Relaxed point defects in SrBe2As2 (I4/mmm)

Each is one defect in a periodic cell, named by the atoms that it adds and removes. Nearby atoms may have rearranged, and its site needn't be the most stable one. Unless it was free, the lattice is the bulk crystal's, which may come from another functional.

One As vacancy (As23Be24Sr12, charge +3), relaxed in r2SCAN:
59
Lattice="7.5834 -7.5834 0 9.4793 1.8959 -6.439 9.4793 1.8959 6.439" pbc="T T T"
As 15.177 -3.803 -4.541
As 11.368 0.004 -4.547
Be 14.857 -5.693 -3.457
Be 17.068 -3.484 -3.456
Be 9.488 -0.306 -3.454
Be 11.678 1.887 -3.452
Be 11.428 -5.662 -3.227
Be 20.847 -3.772 -3.165
Be 9.507 -3.744 -3.235
Be 7.562 -1.888 -3.162
Be 18.989 -1.911 -3.161
Be 17.035 -0.054 -3.228
Be 5.705 -0.029 -3.158
Be 15.116 1.866 -3.236
Be 13.287 -3.75 -3.141
Be 11.418 -1.884 -3.145
Be 15.13 -1.91 -3.141
Be 13.261 -0.043 -3.147
As 9.51 -5.668 -1.92
As 17.045 1.867 -1.917
As 13.404 -5.685 -1.816
As 17.069 -2.026 -1.818
As 5.691 -1.9 -1.833
As 13.277 -1.893 -1.789
As 20.866 -1.895 -1.835
As 9.489 -1.765 -1.822
As 13.145 1.893 -1.828
Sr 7.578 -3.787 -0.12
Sr 22.759 -3.791 -0.117
Sr 3.797 -0.022 -0.124
Sr 18.976 -0.008 -0.124
Sr 11.37 -3.79 -0.013
Sr 26.521 -3.794 -0.004
Sr 15.174 0.013 -0.015
Sr 15.104 -3.724 0.171
Sr 19.034 -3.709 0.188
Sr 7.499 -0.09 0.19
Sr 11.453 -0.073 0.173
As 9.475 1.893 1.739
As 9.467 -5.713 1.887
As 13.205 -5.712 1.887
As 5.635 -1.953 1.917
As 9.453 -1.967 1.889
As 13.265 -1.898 1.93
As 17.078 -1.834 1.888
As 20.906 -1.848 1.917
As 13.337 1.915 1.89
As 17.08 1.904 1.887
Be 15.16 -5.707 3.155
Be 13.267 -3.804 3.242
Be 17.076 -3.786 3.153
Be 11.361 -1.904 3.239
Be 15.177 -1.892 3.243
Be 9.452 -0.018 3.157
Be 13.279 0.012 3.239
Be 11.391 1.918 3.156
As 15.211 -3.832 4.525
As 11.338 0.041 4.528
Sr 13.281 -1.904 6.39

One As vacancy (As23Be24Sr12, charge -3), loosely relaxed in r2SCAN:
59
Lattice="7.5834 -7.5834 0 9.4793 1.8959 -6.439 9.4793 1.8959 6.439" pbc="T T T"
Sr 9.48 1.836 -6.182
As 15.089 -3.752 -4.653
As 11.398 0.05 -4.462
Be 17.083 -4.054 -3.293
Be 13.24 -3.82 -3.271
Be 15.193 -1.906 -3.284
Be 13.345 0.003 -3.283
Be 7.629 -1.883 -3.234
Be 11.315 -1.871 -3.218
Be 15.239 -5.611 -3.147
Be 11.348 2.011 -3.114
Be 9.504 1.792 -2.057
As 9.425 -5.795 -1.879
As 13.171 -5.714 -1.927
As 9.471 -2.014 -1.874
As 17.086 -2.021 -1.929
As 5.66 -1.937 -1.919
As 13.313 -1.921 -1.917
As 20.869 -1.918 -1.886
As 17.135 1.831 -1.859
As 13.409 1.89 -1.9
Sr 7.598 -0.013 -0.262
Sr 11.34 0.007 -0.278
Sr 15.191 -3.918 -0.169
Sr 18.956 -3.909 -0.179
Sr 11.388 -3.783 -0.078
Sr 7.602 -3.851 -0.013
Sr 3.782 -3.77 -0.003
Sr 15.147 -0.034 0.042
Sr 22.77 -3.825 0.064
Sr 3.808 -0.022 0.064
Sr 18.946 -0.037 0.154
As 9.55 -5.641 1.796
As 13.264 -1.951 1.837
As 17.038 -1.958 1.85
As 5.778 -1.895 1.841
As 9.509 -1.893 1.844
As 13.16 1.842 1.832
As 9.443 1.853 1.838
As 13.307 -5.715 1.853
As 20.796 -1.932 1.853
As 17.004 1.917 1.935
Be 15.09 1.873 3.143
Be 11.413 -5.709 3.191
Be 15.194 -5.741 3.219
Be 17.036 -3.867 3.205
Be 20.763 -3.851 3.199
Be 9.505 -3.789 3.172
Be 13.287 -3.826 3.205
Be 15.154 -1.957 3.191
Be 18.921 -1.982 3.246
Be 7.652 -1.938 3.191
Be 11.383 -1.929 3.196
Be 5.794 -0.024 3.208
Be 9.504 -0.024 3.203
Be 13.239 -0.05 3.187
Be 11.303 1.825 3.198
As 15.164 -3.844 4.569
As 11.38 -0.052 4.57

One As vacancy (As23Be24Sr12, charge +1), loosely relaxed in r2SCAN:
59
Lattice="7.5834 -7.5834 0 9.4793 1.8959 -6.439 9.4793 1.8959 6.439" pbc="T T T"
As 15.182 -3.812 -4.575
As 11.359 0.017 -4.581
Be 15.281 -5.689 -3.275
Be 17.065 -3.891 -3.283
Be 9.485 0.099 -3.283
Be 11.279 1.895 -3.287
Be 11.454 -5.676 -3.212
Be 13.311 -3.798 -3.194
Be 20.817 -3.807 -3.194
Be 9.496 -3.721 -3.211
Be 7.601 -1.862 -3.191
Be 11.379 -1.856 -3.195
Be 15.174 -1.938 -3.196
Be 18.952 -1.931 -3.186
Be 17.05 -0.078 -3.21
Be 5.725 0.007 -3.185
Be 13.234 -0.002 -3.194
Be 15.095 1.875 -3.21
As 9.518 -5.659 -1.914
As 5.695 -1.902 -1.854
As 13.281 -1.9 -1.856
As 20.865 -1.899 -1.851
As 13.125 1.887 -1.851
As 17.041 1.863 -1.911
As 13.42 -5.689 -1.843
As 17.067 -2.036 -1.839
As 9.495 -1.747 -1.85
Sr 7.576 -3.808 0.003
Sr 11.374 -3.806 -0.039
Sr 22.744 -3.775 0.005
Sr 3.777 0 -0.024
Sr 15.156 0.008 -0.04
Sr 18.982 0.005 -0.017
Sr 15.099 -3.737 0.057
Sr 19.031 -3.746 0.068
Sr 7.531 -0.052 0.068
Sr 11.448 -0.06 0.071
As 17.053 -5.687 1.748
As 9.457 -5.699 1.868
As 13.216 -5.714 1.883
As 5.652 -1.928 1.906
As 9.459 -1.948 1.884
As 13.269 -1.906 1.89
As 20.881 -1.865 1.91
As 17.078 -1.849 1.882
As 13.32 1.909 1.882
As 17.076 1.909 1.873
Be 15.147 -5.714 3.158
Be 13.267 -3.811 3.231
Be 17.086 -3.777 3.159
Be 11.368 -1.911 3.229
Be 15.181 -1.895 3.23
Be 9.461 -0.011 3.161
Be 13.284 0.003 3.223
Be 11.384 1.914 3.159
As 15.209 -3.83 4.524
As 11.353 0.031 4.515
Sr 17.065 -5.684 6.416
Sr 13.254 -1.907 6.419

One As vacancy (As23Be24Sr12, charge -2, atomic moments summing to 0.4 μB), relaxed in r2SCAN:
59
Lattice="7.5834 -7.5834 0 9.4793 1.8959 -6.439 9.4793 1.8959 6.439" pbc="T T T"
Sr 9.476 1.838 -6.239
As 15.097 -3.757 -4.641
As 11.377 0.058 -4.45
Be 13.238 -3.811 -3.263
Be 15.188 -1.91 -3.271
Be 13.328 0.005 -3.277
Be 15.211 -5.618 -3.204
Be 17.017 -4.016 -3.228
Be 7.631 -1.867 -3.226
Be 11.31 -1.867 -3.214
Be 11.456 1.942 -3.04
Be 9.529 1.659 -2.191
As 9.435 -5.791 -1.898
As 13.218 -5.71 -1.91
As 9.47 -1.982 -1.856
As 17.073 -2.005 -1.898
As 5.66 -1.933 -1.912
As 13.305 -1.918 -1.915
As 20.874 -1.911 -1.879
As 17.148 1.845 -1.896
As 13.443 1.882 -1.868
Sr 7.57 -0.054 -0.185
Sr 11.387 -0.02 -0.231
Sr 18.989 -3.865 -0.149
Sr 11.354 -3.814 -0.059
Sr 15.141 -3.84 -0.119
Sr 7.586 -3.844 -0.034
Sr 15.175 -0.018 0.037
Sr 22.782 -3.816 0.066
Sr 3.79 -0.036 0.054
Sr 18.951 -0.024 0.145
As 13.277 -5.717 1.843
As 5.759 -1.907 1.841
As 9.5 -1.924 1.84
As 13.26 -1.939 1.834
As 9.445 1.858 1.765
As 13.179 1.855 1.834
As 9.492 -5.698 1.89
As 17.046 -1.936 1.851
As 20.8 -1.922 1.862
As 17.002 1.91 1.909
Be 15.105 1.874 3.149
Be 11.412 -5.716 3.219
Be 15.181 -5.74 3.174
Be 9.494 -3.798 3.2
Be 13.279 -3.822 3.197
Be 17.044 -3.85 3.164
Be 20.794 -3.839 3.198
Be 18.926 -1.951 3.246
Be 7.64 -1.946 3.191
Be 11.376 -1.931 3.194
Be 15.156 -1.944 3.189
Be 5.792 -0.025 3.199
Be 9.506 -0.033 3.163
Be 13.246 -0.038 3.188
Be 11.315 1.834 3.167
As 15.176 -3.854 4.535
As 11.37 -0.04 4.545
Sr 13.258 -1.883 6.432

One Be vacancy (As24Be23Sr12, charge -2), loosely relaxed in r2SCAN:
59
Lattice="7.5834 -7.5834 0 9.4793 1.8959 -6.439 9.4793 1.8959 6.439" pbc="T T T"
Sr 13.274 -1.93 -6.399
Sr 17.059 -5.654 -6.263
As 15.085 -3.795 -4.592
As 11.356 -0.027 -4.55
Be 13.222 -3.803 -3.299
Be 15.22 -5.642 -3.226
Be 15.224 -1.95 -3.224
Be 18.91 -1.951 -3.224
Be 11.341 -1.939 -3.224
Be 13.271 -0.004 -3.223
Be 11.329 1.944 -3.225
Be 9.474 -0.053 -3.147
Be 17.074 0.046 -3.146
As 9.468 -5.722 -1.867
As 13.254 -5.688 -1.904
As 9.467 -1.995 -1.858
As 5.689 -1.903 -1.862
As 13.262 -1.914 -1.899
As 20.887 -1.899 -1.902
As 9.489 1.817 -1.857
As 13.304 1.905 -1.901
As 17.1 1.987 -1.857
As 17.07 -1.813 -1.85
Sr 15.203 -3.808 -0.184
Sr 18.934 -3.795 -0.189
Sr 11.396 -3.829 0.031
Sr 22.741 -3.776 0.028
Sr 3.802 0.026 0.037
Sr 7.618 -0.008 -0.04
Sr 11.346 -0.005 -0.049
Sr 15.19 0.014 -0.045
Sr 18.931 0.021 -0.038
Sr 7.588 -3.83 0.176
As 9.557 -5.692 1.843
As 20.754 -1.921 1.848
As 13.362 -5.667 1.851
As 17.088 -5.672 1.852
As 5.695 -1.875 1.893
As 9.475 -1.876 1.893
As 13.274 -1.893 1.858
As 17.028 -1.92 1.857
As 13.262 1.883 1.854
As 17.061 1.863 1.894
Be 11.423 -5.683 3.136
Be 15.223 -5.637 3.217
Be 13.314 -3.783 3.211
Be 17.062 -3.796 3.215
Be 20.817 -3.806 3.206
Be 18.904 -1.956 3.215
Be 11.385 -1.892 3.216
Be 15.165 -1.899 3.221
Be 5.735 0.04 3.217
Be 9.496 0.036 3.219
Be 13.276 -0.002 3.215
Be 17.057 -0.044 3.223
Be 11.377 1.888 3.21
Be 15.16 1.883 3.214
As 15.193 -3.765 4.578
As 11.393 0.004 4.572

One interstitial As atom (As25Be24Sr12, charge +1), loosely relaxed in r2SCAN:
61
Lattice="7.5834 -7.5834 0 9.4793 1.8959 -6.439 9.4793 1.8959 6.439" pbc="T T T"
As 14.976 -3.601 -4.798
As 11.503 -0.134 -4.688
Be 14.95 -5.486 -3.572
Be 16.856 -3.567 -3.544
Be 9.643 -0.184 -3.375
Be 11.548 1.739 -3.382
Be 13.214 -3.736 -3.261
Be 15.117 -1.836 -3.255
Be 20.808 -3.836 -3.189
Be 7.635 -1.851 -3.185
Be 11.427 -1.941 -3.219
Be 18.949 -1.946 -3.227
Be 5.745 0.008 -3.232
Be 13.315 -0.048 -3.221
As 9.521 -5.725 -1.871
As 13.295 -5.662 -1.943
As 9.536 -1.969 -1.892
As 17.044 -1.896 -1.937
As 13.343 1.85 -1.897
As 17.106 1.873 -1.875
As 16.095 -4.75 -1.759
As 20.811 -1.952 -1.84
As 13.303 -1.92 -1.838
As 5.752 -1.841 -1.839
As 10.145 1.238 -1.688
Sr 7.605 -3.767 -0.075
Sr 11.373 -3.836 -0.068
Sr 22.722 -3.796 -0.076
Sr 15.216 -0.002 -0.067
Sr 18.914 -3.873 -0.019
Sr 3.821 -0.025 -0.002
Sr 7.686 0.045 -0.006
Sr 18.987 -0.042 -0.011
Sr 11.536 -0.173 0.405
Sr 15.041 -3.642 0.653
As 5.709 -1.871 1.842
As 20.822 -1.923 1.841
As 9.4 -5.759 1.882
As 13.212 -5.708 1.894
As 9.487 -1.946 1.882
As 17.081 -1.834 1.899
As 9.49 1.887 1.882
As 13.317 1.885 1.879
As 17.133 1.964 1.877
As 13.25 -1.882 2.083
Be 20.798 -3.785 3.137
Be 7.578 -1.84 3.149
Be 15.171 -5.725 3.224
Be 17.11 -3.792 3.225
Be 18.983 -1.946 3.219
Be 5.739 -0.024 3.21
Be 9.491 -0.013 3.219
Be 11.391 1.888 3.224
Be 13.234 -3.844 3.307
Be 11.311 -1.921 3.313
Be 15.218 -1.851 3.309
Be 13.3 0.065 3.311
As 15.22 -3.83 4.546
As 11.361 0.022 4.581
Sr 13.251 -1.878 6.251
Sr 9.502 1.886 6.424

One interstitial As atom (As25Be24Sr12, charge +3), loosely relaxed in r2SCAN:
61
Lattice="7.5834 -7.5834 0 9.4793 1.8959 -6.439 9.4793 1.8959 6.439" pbc="T T T"
Sr 17.062 -5.671 -6.426
As 15.146 -3.861 -4.603
As 11.296 -0.016 -4.606
Be 13.246 -3.791 -3.292
Be 17.066 -3.84 -3.269
Be 15.173 -1.953 -3.341
Be 11.37 -1.917 -3.295
Be 13.206 0.001 -3.336
Be 11.333 1.893 -3.27
Be 9.544 -3.809 -3.158
Be 11.374 -5.605 -3.14
Be 15.144 -5.611 -3.116
Be 7.862 -1.924 -3.091
Be 9.559 -0.027 -3.113
Be 5.68 0.295 -3.048
As 13.253 -1.905 -1.991
As 17.088 -1.929 -1.976
As 13.242 1.918 -1.972
As 17.068 1.903 -1.962
As 20.856 -1.904 -1.864
As 9.487 1.893 -1.857
As 9.489 -5.691 -1.836
As 13.264 -5.556 -1.773
As 5.693 -1.878 -1.8
As 9.599 -1.919 -1.792
Sr 15.152 -0.037 -0.737
Sr 18.957 -3.775 -0.115
Sr 22.721 -3.846 -0.028
Sr 15.178 -3.731 0
Sr 22.689 -0.08 0.049
Sr 11.435 0.018 -0.002
Sr 18.898 -0.027 -0.027
Sr 7.622 -3.839 0.06
Sr 11.378 -3.784 0.06
Sr 3.754 0.041 0.06
Sr 7.645 0.057 0.057
As 5.67 -1.898 1.748
As 9.471 -5.691 1.839
As 13.283 -5.639 1.842
As 9.521 -1.88 1.844
As 20.805 -1.947 1.839
As 17.108 -5.646 1.86
As 13.264 -1.913 1.947
As 17.079 -1.911 1.944
As 13.253 1.925 1.964
As 17.078 1.919 1.973
As 15.183 0.105 2.144
Be 7.624 -1.905 3.109
Be 5.685 0.046 3.113
Be 11.371 -5.656 3.174
Be 15.182 -5.689 3.169
Be 9.519 -3.802 3.174
Be 9.48 0.015 3.17
Be 13.279 -3.861 3.299
Be 17.075 -3.852 3.293
Be 15.168 -2.169 3.299
Be 11.321 -1.895 3.289
Be 11.307 1.89 3.309
Be 13.021 -0.02 3.355
As 15.179 -3.885 4.638
As 11.283 -0.008 4.65

One interstitial As atom (As25Be24Sr12, charge -1), loosely relaxed in r2SCAN:
61
Lattice="7.5834 -7.5834 0 9.4793 1.8959 -6.439 9.4793 1.8959 6.439" pbc="T T T"
As 15.271 -3.659 -4.607
As 11.337 -0.001 -4.616
Be 11.418 -1.879 -3.253
Be 13.251 -0.007 -3.315
Be 9.466 0.082 -3.252
Be 11.329 1.914 -3.317
Be 11.478 -5.683 -3.233
Be 15.208 -5.488 -3.221
Be 13.439 -3.71 -3.235
Be 17.092 -3.728 -3.238
Be 15.198 -1.842 -3.23
Be 17.04 -0.006 -3.228
Be 5.657 0.138 -3.227
Be 9.813 -3.891 -3.118
Be 7.436 -1.534 -3.112
As 13.274 1.936 -2.073
As 9.441 -1.899 -1.978
As 17.084 -5.653 -1.881
As 13.345 -5.581 -1.86
As 17.066 -1.868 -1.85
As 20.851 -1.875 -1.887
As 13.266 -1.842 -1.887
As 17.047 1.929 -1.881
As 9.636 -5.808 -1.782
As 5.534 -1.709 -1.779
Sr 19.138 -3.929 -0.458
Sr 15 0.184 -0.468
Sr 7.594 -3.765 -0.173
Sr 11.43 -3.79 -0.039
Sr 22.804 -3.701 0.017
Sr 11.325 -0.023 0.014
Sr 7.551 0.065 -0.019
Sr 3.793 0.033 0.125
Sr 15.319 -3.609 0.281
Sr 18.808 -0.12 0.274
As 9.464 -5.65 1.83
As 13.299 -5.625 1.823
As 17.872 -2.68 1.802
As 9.371 -1.971 1.829
As 5.692 -1.875 1.842
As 16.243 -1.04 1.793
As 13.269 1.925 1.816
As 13.039 -1.851 1.897
As 21.087 -1.878 1.895
As 9.484 1.69 1.899
As 17.045 2.158 1.901
Be 11.386 -5.607 3.12
Be 5.729 0.05 3.124
Be 15.18 -5.707 3.19
Be 9.442 -3.79 3.199
Be 13.217 -3.744 3.182
Be 11.209 -1.905 3.214
Be 9.428 -0.139 3.21
Be 13.166 0.062 3.209
Be 11.403 1.824 3.208
Be 17.186 -4.093 3.325
Be 14.837 -1.714 3.322
As 15.202 -3.718 4.462
As 11.309 -0.037 4.578
Sr 13.242 -1.848 6.426
Sr 9.507 1.881 6.403

One interstitial As atom (As25Be24Sr12, charge -3), loosely relaxed in r2SCAN:
61
Lattice="7.5834 -7.5834 0 9.4793 1.8959 -6.439 9.4793 1.8959 6.439" pbc="T T T"
As 15.189 -3.924 -4.609
As 11.24 -0.019 -4.605
As 7.697 0.189 -4.28
Be 15.221 -2.085 -3.391
Be 13.111 -0.018 -3.426
Be 13.273 -3.887 -3.306
Be 17.123 -3.875 -3.274
Be 11.304 1.92 -3.286
Be 11.306 -1.92 -3.248
Be 11.323 -5.623 -3.048
Be 15.264 -5.573 -2.968
Be 5.679 0.099 -3.048
Be 9.554 0.057 -2.977
Be 9.606 -3.784 -2.936
As 13.255 -1.995 -2.071
As 17.167 1.919 -2.07
As 13.197 1.977 -2.054
As 17.177 -2.005 -2.023
As 5.663 -1.86 -1.79
As 13.312 -5.575 -1.739
As 17.204 -5.58 -1.716
As 20.741 -2.039 -1.706
As 9.678 -1.831 -1.677
As 9.518 -5.723 -1.619
Sr 15.174 -0.002 -1.554
Sr 7.54 -3.737 -0.169
Sr 11.412 -3.768 0.02
Sr 22.643 -0.154 -0.03
Sr 3.837 -0.045 0.013
Sr 7.735 0.11 -0.039
Sr 18.93 3.764 0.029
Sr 22.782 -4.278 0.122
Sr 11.877 -0.029 0.13
Sr 18.976 -3.806 0.199
Sr 15.191 -3.309 0.215
Sr 18.465 -0.024 0.212
As 15.25 -0.143 0.974
As 9.479 -5.692 1.79
As 13.283 -5.557 1.834
As 5.686 -1.903 1.797
As 9.609 -1.924 1.83
As 17.115 -5.64 1.913
As 20.805 -1.954 1.915
As 13.188 1.981 2.14
As 17.241 -2.064 2.25
As 13.068 -2.021 2.176
Be 15.08 -1.399 2.817
Be 16.52 0.081 2.775
Be 7.771 -1.952 3.043
Be 5.703 0.159 3.012
Be 9.576 -0.002 3.133
Be 11.35 -5.616 3.153
Be 15.19 -5.612 3.193
Be 9.56 -3.853 3.164
Be 13.18 0.009 3.387
Be 11.314 1.948 3.387
Be 13.203 -3.873 3.473
Be 17.055 -3.909 3.496
Be 11.25 -2.001 3.487
As 11.269 -0.032 4.698
As 15.109 -3.972 4.759

One interstitial As atom (As25Be24Sr12, charge +2, atomic moments summing to 0.5 μB), loosely relaxed in r2SCAN:
61
Lattice="7.5834 -7.5834 0 9.4793 1.8959 -6.439 9.4793 1.8959 6.439" pbc="T T T"
As 15.146 -3.869 -4.606
As 11.287 -0.019 -4.597
Be 17.076 -3.869 -3.286
Be 13.24 -3.834 -3.296
Be 15.167 -2.004 -3.318
Be 11.325 -1.937 -3.29
Be 13.161 -0.01 -3.305
Be 11.32 1.896 -3.274
Be 9.512 -3.804 -3.192
Be 11.404 -5.606 -3.133
Be 15.125 -5.637 -3.131
Be 9.529 -0.057 -3.114
Be 7.653 -1.93 -3.046
Be 5.697 0.098 -2.95
As 13.211 -1.96 -1.978
As 17.132 -1.967 -1.987
As 13.218 1.942 -1.957
As 17.119 1.942 -1.952
As 9.495 -5.696 -1.863
As 20.87 -1.897 -1.871
As 9.476 1.879 -1.868
As 13.275 -5.601 -1.777
As 9.542 -1.932 -1.81
As 5.697 -1.898 -1.656
Sr 15.184 -0.054 -1.001
Sr 18.948 -3.777 -0.099
Sr 22.739 -3.891 0
Sr 11.364 -3.793 0.021
Sr 15.18 -3.698 0.049
Sr 11.467 0.007 0.024
Sr 18.862 -0.014 0.027
Sr 7.6 -3.809 0.063
Sr 22.703 -0.069 0.056
Sr 3.779 0.007 0.065
Sr 7.65 0.04 0.06
As 9.478 -5.699 1.817
As 17.111 -5.651 1.849
As 13.285 -5.627 1.849
As 20.806 -1.951 1.83
As 9.537 -1.88 1.838
As 15.068 0.227 1.81
As 5.674 -1.899 1.899
As 17.053 -1.884 1.938
As 13.27 -1.892 1.952
As 17.059 1.92 1.977
As 13.224 1.955 1.977
Be 7.677 -1.899 3.129
Be 5.693 0.093 3.144
Be 11.369 -5.643 3.171
Be 15.2 -5.648 3.171
Be 9.55 -3.811 3.155
Be 9.52 0.02 3.166
Be 13.307 -3.83 3.301
Be 17.072 -3.82 3.257
Be 11.349 -1.877 3.277
Be 11.306 1.86 3.316
Be 15.182 -1.959 3.358
Be 13.205 -0.028 3.442
As 15.193 -3.834 4.619
As 11.322 -0.018 4.646
Sr 17.074 -5.673 6.418

One interstitial Sr atom (As24Be24Sr13, charge +2), relaxed in r2SCAN:
61
Lattice="7.5834 -7.5834 0 9.4793 1.8959 -6.439 9.4793 1.8959 6.439" pbc="T T T"
As 15.095 -3.823 -4.59
As 11.405 0.069 -4.418
Be 17.005 -3.846 -3.302
Be 15.08 -1.914 -3.304
Be 11.371 -5.759 -3.125
Be 15.112 -5.622 -3.134
Be 13.305 -3.82 -3.127
Be 7.398 -1.9 -3.058
Be 5.586 0.023 -3.131
Be 13.294 0.021 -3.113
Be 9.446 0.154 -3.053
Be 11.367 1.955 -3.114
Be 9.443 -3.951 -3.05
Be 11.503 -1.899 -3.048
As 16.969 -1.96 -1.998
As 20.897 -1.959 -1.99
As 16.962 1.98 -1.997
As 9.447 -5.77 -1.797
As 13.25 -5.691 -1.778
As 17.043 -5.605 -1.8
As 5.58 -1.9 -1.797
As 9.458 -1.899 -1.847
As 13.331 -1.89 -1.8
As 13.279 1.93 -1.827
Sr 18.915 0.009 -1.393
Sr 7.519 -3.831 0.009
Sr 11.343 -3.798 0.013
Sr 15.138 -3.799 0.011
Sr 22.717 -3.789 0.01
Sr 18.946 -3.743 0.011
Sr 3.757 0.011 0.01
Sr 7.551 0.01 0.008
Sr 11.37 0.04 0.011
Sr 15.188 0.026 0.008
Sr 22.663 -0.03 0.013
Sr 18.905 3.745 0.011
Sr 18.939 -0.005 1.417
As 9.433 -5.764 1.823
As 13.228 -5.683 1.8
As 17.028 -5.599 1.818
As 5.564 -1.898 1.821
As 13.312 -1.89 1.819
As 9.435 -1.892 1.868
As 13.263 1.927 1.851
As 16.956 -1.96 2.015
As 20.892 -1.979 2.02
As 16.956 1.959 2.011
Be 15.107 -5.614 3.148
Be 9.447 -3.941 3.076
Be 7.392 -1.891 3.069
Be 11.494 -1.89 3.078
Be 13.294 0.02 3.138
Be 9.449 0.162 3.068
Be 11.359 1.95 3.14
Be 11.365 -5.751 3.155
Be 13.307 -3.813 3.153
Be 5.589 0.031 3.15
Be 17.013 -3.844 3.322
Be 15.076 -1.914 3.324
As 11.412 0.063 4.447
As 15.109 -3.82 4.611

As in place of one Sr atom (As25Be24Sr11, charge +1), loosely relaxed in r2SCAN:
60
Lattice="7.5834 -7.5834 0 9.4793 1.8959 -6.439 9.4793 1.8959 6.439" pbc="T T T"
As 15.16 -3.78 -4.585
As 11.401 -0.021 -4.499
Be 15.155 -5.667 -3.233
Be 9.516 -3.778 -3.225
Be 13.233 -3.831 -3.211
Be 17.042 -3.788 -3.23
Be 20.831 -3.788 -3.17
Be 7.649 -1.896 -3.219
Be 11.432 -1.904 -3.198
Be 15.225 -1.856 -3.193
Be 19.018 -1.906 -3.186
Be 9.474 0.022 -3.227
Be 11.363 1.899 -3.239
Be 15.098 1.998 -3.195
Be 13.281 -0.026 -3.147
As 9.508 -5.687 -1.945
As 13.26 -5.708 -1.88
As 17.057 -5.674 -1.888
As 5.717 -1.906 -1.856
As 9.509 -1.903 -1.861
As 17.104 1.982 -1.926
As 13.331 -1.944 -1.846
As 17.105 -1.873 -1.844
As 20.89 -1.897 -1.813
As 13.269 1.901 -1.829
Sr 7.631 -4.042 -0.031
Sr 11.391 -3.817 -0.025
Sr 15.202 -3.847 -0.031
Sr 18.974 -3.764 -0.018
Sr 3.808 -3.741 0.038
Sr 7.528 -0.064 -0.022
Sr 3.438 0.021 0.014
Sr 11.351 0.046 -0.03
Sr 15.171 -0.006 -0.004
Sr 19.012 0.23 0.017
Sr 22.701 -3.793 0.164
As 13.177 -5.715 1.801
As 17.091 -1.878 1.849
As 9.493 1.873 1.795
As 9.464 -5.662 1.925
As 13.348 -1.985 1.935
As 9.517 -1.931 1.861
As 20.864 -1.869 1.857
As 13.261 1.847 1.87
As 17.047 1.926 1.88
As 5.734 -1.845 1.953
Be 15.135 -5.705 2.998
Be 17.128 -3.817 3.132
Be 7.673 -2.053 3.135
Be 13.204 -3.924 3.227
Be 20.867 -3.788 3.163
Be 15.255 -1.773 3.158
Be 9.536 0.002 3.156
Be 13.302 -0.041 3.225
Be 11.365 1.876 3.224
Be 15.111 1.883 3.244
Be 11.43 -1.939 3.25
As 15.197 -3.895 4.493
As 11.397 -0.017 4.532
As 16.23 -5.681 5.922

As in place of one Sr atom (As25Be24Sr11, charge -1), relaxed in r2SCAN:
60
Lattice="7.5834 -7.5834 0 9.4793 1.8959 -6.439 9.4793 1.8959 6.439" pbc="T T T"
As 15.103 -3.78 -4.507
As 11.394 -0.065 -4.481
Be 11.499 -5.781 -3.231
Be 15.16 -5.692 -3.232
Be 13.253 -3.788 -3.153
Be 16.992 -3.786 -3.176
Be 9.39 -3.68 -3.215
Be 15.102 -1.909 -3.178
Be 13.266 -0.071 -3.168
Be 9.468 0 -3.223
Be 11.38 1.826 -3.162
Be 11.382 -1.918 -3.14
As 9.481 -5.701 -1.962
As 20.818 -1.933 -1.966
As 17.047 1.867 -1.951
As 17.058 -5.686 -1.86
As 5.63 -1.954 -1.876
As 17.047 -1.868 -1.858
As 13.304 1.875 -1.858
As 13.279 -5.727 -1.838
As 9.44 -1.89 -1.829
As 13.264 -1.92 -1.78
As 8.418 -6.747 -0.002
Sr 7.437 -3.886 -0.017
Sr 11.358 -3.816 -0.007
Sr 15.183 -3.825 -0.002
Sr 23.104 -3.826 -0.025
Sr 19.057 -3.694 -0.008
Sr 3.703 -0.148 0.004
Sr 7.524 -0.055 -0.009
Sr 22.653 -0.102 -0.01
Sr 11.354 0.022 -0.015
Sr 15.15 -0.015 -0.009
Sr 18.933 0.359 0.001
As 13.272 -5.737 1.812
As 9.435 -1.897 1.819
As 13.241 -1.914 1.765
As 17.043 -1.874 1.844
As 9.481 1.886 1.843
As 13.293 1.878 1.842
As 5.624 -1.965 1.856
As 17.033 1.871 1.926
As 9.46 -5.692 1.961
As 20.815 -1.938 1.959
Be 13.25 -3.787 3.124
Be 11.381 -1.917 3.139
Be 11.486 -5.781 3.202
Be 15.171 -5.7 3.203
Be 16.999 -3.792 3.15
Be 9.391 -3.663 3.225
Be 7.535 -1.913 3.168
Be 15.101 -1.903 3.152
Be 5.683 -0.058 3.173
Be 13.262 -0.064 3.158
Be 9.479 -0.007 3.211
Be 17.01 -0.008 3.246
Be 11.384 1.828 3.161
Be 15.153 1.848 3.25
As 15.11 -3.77 4.46
As 11.399 -0.059 4.484
